Relaxed structures: W3Rh5

One point defect at a time was put into W3Rh5: W vacancy (site 3 of 3); Rh-on-W antisite (site 3 of 3). The perfect cell has 32 atoms. Its lattice was held, and the atoms relaxed.

W3Rh5 (Amm2), relaxed in PBEsol:
{"group": "Amm2", "cell": {"a": 4.374, "b": 5.446, "c": 9.514}, "sites": [["Rh", "2b", 0.5, 0, 0.1637], ["Rh", "4d", 0, 0.2493, 0.2436], ["Rh", "4e", 0.5, 0.2485, 0.9134], ["W", "2a", 0, 0, 0.4927], ["W", "2a", 0, 0, 0.9996], ["W", "2b", 0.5, 0, 0.6669]]}

A neutral W vacancy (site 3 of 3) in W3Rh5 (Amm2), 32-atom cell, relaxed in r2SCAN:
{"group": "Cmm2", "cell": {"a": 8.779, "b": 10.933, "c": 9.568}, "sites": [["Rh", "2a", 0, 0, 0.1621], ["Rh", "2b", 0, 0.5, 0.1636], ["Rh", "4e", 0, 0.1233, 0.415], ["Rh", "4e", 0, 0.1236, 0.9131], ["Rh", "4e", 0, 0.2495, 0.6629], ["Rh", "4e", 0, 0.3736, 0.4115], ["Rh", "4e", 0, 0.3757, 0.9127], ["Rh", "8f", 0.2487, 0.1229, 0.2436], ["Rh", "8f", 0.2492, 0.125, 0.7404], ["W", "2a", 0, 0, 0.667], ["W", "4c", 0.25, 0.25, 0.4994], ["W", "4c", 0.25, 0.25, 0.9935], ["W", "4d", 0.2432, 0.5, 0.5039], ["W", "4d", 0.2489, 0.5, 0.9971], ["W", "4e", 0, 0.2519, 0.167]]}

A neutral W vacancy (site 3 of 3) in W3Rh5 (Amm2), 32-atom cell, relaxed in PBEsol:
{"group": "Cmm2", "cell": {"a": 8.748, "b": 10.891, "c": 9.514}, "sites": [["Rh", "2a", 0, 0, 0.1626], ["Rh", "2b", 0, 0.5, 0.1637], ["Rh", "4e", 0, 0.1231, 0.415], ["Rh", "4e", 0, 0.1239, 0.9133], ["Rh", "4e", 0, 0.2497, 0.6631], ["Rh", "4e", 0, 0.3736, 0.4115], ["Rh", "4e", 0, 0.3756, 0.9128], ["Rh", "8f", 0.2488, 0.1232, 0.2436], ["Rh", "8f", 0.2491, 0.1251, 0.7408], ["W", "2a", 0, 0, 0.6668], ["W", "4c", 0.25, 0.25, 0.4991], ["W", "4c", 0.25, 0.25, 0.9927], ["W", "4d", 0.2428, 0.5, 0.5035], ["W", "4d", 0.249, 0.5, 0.9968], ["W", "4e", 0, 0.2518, 0.1671]]}

A neutral Rh-on-W antisite (site 3 of 3) in W3Rh5 (Amm2), 32-atom cell, relaxed in r2SCAN:
{"group": "Cmm2", "cell": {"a": 8.779, "b": 10.933, "c": 9.568}, "sites": [["Rh", "2a", 0, 0, 0.1633], ["Rh", "2b", 0, 0.5, 0.1626], ["Rh", "2b", 0, 0.5, 0.6643], ["Rh", "4e", 0, 0.124, 0.9125], ["Rh", "4e", 0, 0.124, 0.4149], ["Rh", "4e", 0, 0.2467, 0.6634], ["Rh", "4e", 0, 0.373, 0.4098], ["Rh", "4e", 0, 0.3749, 0.9119], ["Rh", "8f", 0.2492, 0.1237, 0.2445], ["Rh", "8f", 0.2498, 0.3763, 0.7427], ["W", "2a", 0, 0, 0.666], ["W", "4c", 0.25, 0.25, 0.5], ["W", "4c", 0.25, 0.25, 0.9935], ["W", "4d", 0.2442, 0.5, 0.4984], ["W", "4d", 0.2497, 0, 0], ["W", "4e", 0, 0.2504, 0.1671]]}

A neutral Rh-on-W antisite (site 3 of 3) in W3Rh5 (Amm2), 32-atom cell, relaxed in PBEsol:
{"group": "Cmm2", "cell": {"a": 8.748, "b": 10.891, "c": 9.514}, "sites": [["Rh", "2a", 0, 0, 0.1638], ["Rh", "2b", 0, 0.5, 0.1629], ["Rh", "2b", 0, 0.5, 0.6643], ["Rh", "4e", 0, 0.1239, 0.4148], ["Rh", "4e", 0, 0.1243, 0.9127], ["Rh", "4e", 0, 0.247, 0.6636], ["Rh", "4e", 0, 0.3732, 0.4102], ["Rh", "4e", 0, 0.3749, 0.9122], ["Rh", "8f", 0.2494, 0.1241, 0.2444], ["Rh", "8f", 0.2497, 0.3762, 0.743], ["W", "2a", 0, 0, 0.6661], ["W", "4c", 0.25, 0.25, 0.4996], ["W", "4c", 0.25, 0.25, 0.993], ["W", "4d", 0.2444, 0.5, 0.4978], ["W", "4d", 0.2497, 0, 0.9995], ["W", "4e", 0, 0.2502, 0.1672]]}
